Relaxed surfaces of La4Ga2O9 (P21/c)

Miller indices refer to the conventional cell with roughly a = 8.0 Å, b = 11.2 Å, c = 11.6 Å, beta = 109.5°. A slab's termination, or an adsorbate's site, needn't be the most stable one. Unless it was free, the lattice is the bulk crystal's, which may come from another functional.

A (20-1) slab (24 Ga, 48 La and 108 O atoms), relaxed in r2SCAN with the first 60 atoms held:
180
Lattice="11.2125 0 0 0 21.9011 0 0 0 26.2161" pbc="T T F"
O 2.994 16.211 11.812
O 8.053 19.206 11.826
O 8.655 0.439 11.866
Ga 3.483 6.802 11.866
Ga 9.058 9.561 11.859
O 2.46 19.376 11.903
O 5.192 7.451 12.031
O 10.803 9.051 12.031
O 5.712 1.137 12.141
O 2.78 1.313 12.114
La 10.112 2.367 12.079
La 4.505 3.172 12.141
O 8.386 4.226 12.105
O 0.106 4.403 12.079
La 9.83 6.311 12.148
La 4.214 10.052 12.138
O 5.587 12.133 12.086
La 10.263 13.08 12.14
La 4.657 14.361 12.08
O 11.193 15.308 12.134
La 9.82 17.389 12.082
La 4.224 21.129 12.072
O 5.196 18.389 12.189
O 10.798 19.99 12.189
O 8.067 8.064 12.317
O 3.048 5.1 12.354
O 2.447 8.234 12.394
O 8.6 11.23 12.408
Ga 3.451 17.88 12.361
Ga 9.089 20.639 12.354
O 2.612 10.757 13.808
O 8.766 13.753 13.822
Ga 2.124 1.348 13.862
Ga 7.761 4.107 13.855
O 3.146 13.922 13.899
O 8.164 16.887 13.862
O 0.414 1.997 14.027
O 6.016 3.597 14.027
La 6.989 0.857 14.144
La 1.392 4.598 14.134
O 0.02 6.679 14.082
La 6.556 7.626 14.136
La 0.949 8.907 14.076
O 5.626 9.854 14.13
La 6.998 11.935 14.078
La 1.382 15.675 14.068
O 11.107 17.584 14.137
O 2.827 17.76 14.111
La 6.707 18.814 14.076
La 1.101 19.62 14.137
O 8.433 20.674 14.102
O 5.501 20.85 14.075
O 0.41 12.936 14.186
O 6.021 14.536 14.185
O 8.752 2.61 14.313
O 3.159 2.78 14.39
O 8.218 5.776 14.404
Ga 2.155 12.426 14.357
Ga 7.73 15.185 14.35
O 2.558 21.547 14.35
O 8.076 8.06 7.949
O 2.826 5.018 7.956
O 3.061 8.335 7.977
O 8.911 11.326 8.042
O 2.744 12.37 7.961
O 8.363 15.095 7.96
O 8.314 0.456 8.139
O 10.791 4.215 8.212
La 9.828 6.496 8.205
La 4.05 10.365 8.21
La 9.99 13.309 8.225
O 11.173 15.343 8.244
O 5.151 18.646 8.235
O 5.152 1.287 8.296
La 10.279 2.018 8.336
La 4.667 3.721 8.343
O 5.611 12.149 8.327
La 4.422 14.047 8.291
La 9.704 17.022 8.282
Ga 3.536 17.871 8.257
O 2.415 19.258 8.296
La 4.296 21.059 8.274
O 10.764 8.751 8.393
Ga 9.101 9.553 8.388
O 3.181 16.163 8.427
Ga 9.17 20.814 8.367
Ga 3.554 6.662 8.462
O 8.496 19.191 8.533
O 10.879 21.274 8.6
O 5.295 6.119 8.728
Ga 2.074 12.325 9.698
Ga 7.695 15.017 9.695
O 2.698 21.688 9.826
O 8.776 2.688 9.881
La 1.304 4.658 9.934
O 8.276 5.847 9.859
La 6.878 1.052 10.005
O 3.196 2.983 9.967
La 6.657 7.7 9.961
O 5.428 9.78 10.006
O 0.385 12.96 10.03
O 5.933 14.722 10.022
O 11.178 17.653 10.035
O 11.076 6.558 10.128
La 1.136 8.6 10.094
O 8.369 9.64 10.135
La 7.031 11.658 10.091
La 1.366 15.532 10.106
La 6.62 18.57 10.122
La 0.94 19.871 10.053
O 5.636 20.817 10.111
O 0.487 2.025 10.177
O 6.096 3.491 10.243
O 2.712 6.717 10.156
O 2.567 10.632 10.229
O 8.694 13.556 10.289
O 3.144 13.734 10.319
O 8.273 16.696 10.251
Ga 2.221 1.463 10.362
Ga 7.788 4.188 10.367
Ga 3.425 17.799 15.849
O 8.068 8.253 15.897
O 2.518 8.43 15.927
Ga 8.991 20.524 15.854
O 2.939 5.291 15.965
O 8.645 11.355 15.987
O 5.117 18.496 15.973
O 10.725 19.962 16.039
O 5.576 1.17 16.105
La 4.593 3.417 16.094
La 9.846 6.454 16.11
La 4.182 10.329 16.125
O 2.843 12.347 16.081
La 10.076 13.387 16.122
O 8.501 15.27 16.06
O 0.136 15.429 16.088
La 10.273 2.116 16.163
O 0.034 4.334 16.181
O 5.28 7.265 16.195
O 10.827 9.027 16.186
O 5.785 12.206 16.21
O 8.017 19.004 16.249
La 4.335 20.935 16.211
La 4.555 14.287 16.255
La 9.908 17.329 16.282
O 2.437 19.298 16.335
O 8.514 0.299 16.39
O 2.936 16.14 16.357
Ga 3.517 6.97 16.521
Ga 9.139 9.662 16.518
O 5.917 15.868 17.488
O 0.334 0.713 17.616
O 2.717 2.796 17.683
Ga 2.043 1.173 17.849
O 8.031 5.824 17.789
Ga 2.112 12.434 17.828
O 0.448 13.236 17.823
Ga 7.659 15.325 17.754
La 6.917 0.928 17.942
O 8.797 2.729 17.92
La 1.508 4.965 17.934
La 6.791 7.94 17.925
O 5.601 9.837 17.889
La 6.546 18.266 17.874
La 0.934 19.969 17.88
O 6.06 20.7 17.92
O 6.061 3.341 17.981
Ga 7.677 4.116 17.959
O 0.04 6.644 17.972
La 1.223 8.678 17.991
La 7.163 11.622 18.006
La 1.385 15.491 18.011
O 0.421 17.772 18.004
O 2.898 21.531 18.077
O 2.301 10.661 18.174
O 8.151 13.652 18.239
O 2.85 6.892 18.256
O 8.469 9.617 18.255
O 3.136 13.927 18.267
O 8.386 16.969 18.261

A (011) slab (16 Ga, 32 La and 72 O atoms), relaxed in r2SCAN:
120
Lattice="7.9849 0 0 3.8749 15.6723 0 0 0 31.0906" pbc="T T F"
O 5.232 4.688 7.735
O 8.757 4.558 7.844
Ga 4.868 3.111 8.403
Ga 1.253 3.027 8.538
O 3.064 3.176 8.627
La 7.031 6.007 8.638
La 3.013 5.824 8.673
O 11.015 13.833 9.117
O 6.922 13.911 9.12
O 9.072 7.092 9.279
O 5.178 10.288 9.347
O 4.964 7.031 9.396
O 5.501 1.885 9.456
O 8.813 10.293 9.49
O 0.795 1.781 9.668
La 8.995 14.883 9.817
La 6.983 11.721 10.01
La 4.96 14.833 9.983
Ga 4.792 8.743 10.15
La 2.986 11.674 10.061
Ga 9.233 8.704 10.202
O 3.022 8.955 10.647
O 7.057 5.039 10.667
O 2.99 5.105 10.759
O 4.968 12.735 10.909
O 8.997 12.878 10.99
O 3.353 0.275 11.244
La 7.014 2.478 11.346
La 3.086 2.602 11.331
O 6.711 0.124 11.417
La 5.06 5.895 11.932
O 8.744 8.221 11.95
O 5.33 8.354 11.89
La 8.985 5.808 12.053
O 1.079 3.373 12.29
O 5.037 3.418 12.387
O 6.968 11.221 12.533
O 3.046 11.318 12.511
O 4.98 14.998 12.635
Ga 6.726 15.518 12.969
La 3.057 9.064 13.104
Ga 11.222 15.446 13.103
La 5.028 12.5 13.183
La 8.971 12.396 13.261
O 3.243 6.609 13.392
La 6.996 9.019 13.399
O 6.783 6.455 13.471
O 2.995 1.504 13.783
O 7.175 1.459 13.862
O 7.3 14.092 13.939
O 10.778 13.963 14.078
O 9.057 5.312 14.507
O 4.94 9.759 14.527
O 9.108 9.814 14.491
La 1.106 2.794 14.645
La 5.054 2.511 14.716
Ga 7.307 5.683 15.036
Ga 2.819 5.782 14.975
O 3.381 4.05 15.245
O 6.844 3.933 15.393
O 5.251 12.482 15.698
O 8.714 12.365 15.846
Ga 9.275 10.633 16.116
Ga 4.787 10.732 16.054
La 10.988 13.621 16.445
La 7.041 13.904 16.375
O 2.987 6.601 16.599
O 7.155 6.656 16.564
O 3.038 11.103 16.584
O 1.317 2.452 17.012
O 4.795 2.323 17.152
O 4.92 14.956 17.229
O 9.099 14.911 17.307
O 5.312 9.96 17.62
La 5.098 7.396 17.691
O 8.852 9.806 17.699
La 3.124 4.019 17.829
La 7.067 3.915 17.907
Ga 0.873 0.968 17.988
La 9.038 7.351 17.987
Ga 5.369 0.896 18.122
O 7.115 1.417 18.456
O 9.049 5.096 18.58
O 5.127 5.194 18.558
O 7.058 12.996 18.704
O 11.016 13.042 18.801
La 3.11 10.607 19.038
O 3.351 8.194 19.141
O 6.765 8.061 19.2
La 7.035 10.519 19.159
O 1.508 0.618 19.674
La 5.081 13.937 19.744
O 4.867 0.468 19.847
La 9.009 13.812 19.76
O 3.098 3.537 20.1
O 7.127 3.679 20.182
O 9.105 11.31 20.332
O 9.073 7.46 20.444
O 5.038 11.376 20.424
Ga 2.862 7.711 20.889
Ga 7.303 7.672 20.941
La 9.109 4.74 21.03
La 7.135 1.582 21.107
La 5.112 4.694 21.08
La 3.1 1.532 21.274
O 11.3 14.634 21.423
O 3.282 6.122 21.6
O 6.594 14.53 21.635
O 6.917 6.127 21.743
O 7.131 9.383 21.694
O 3.023 9.323 21.812
O 5.173 2.504 21.971
O 1.08 2.582 21.973
La 9.082 10.59 22.418
La 5.064 10.408 22.452
O 9.031 13.238 22.463
Ga 10.842 13.388 22.553
Ga 7.227 13.304 22.688
O 3.338 11.857 23.247
O 6.863 11.727 23.356
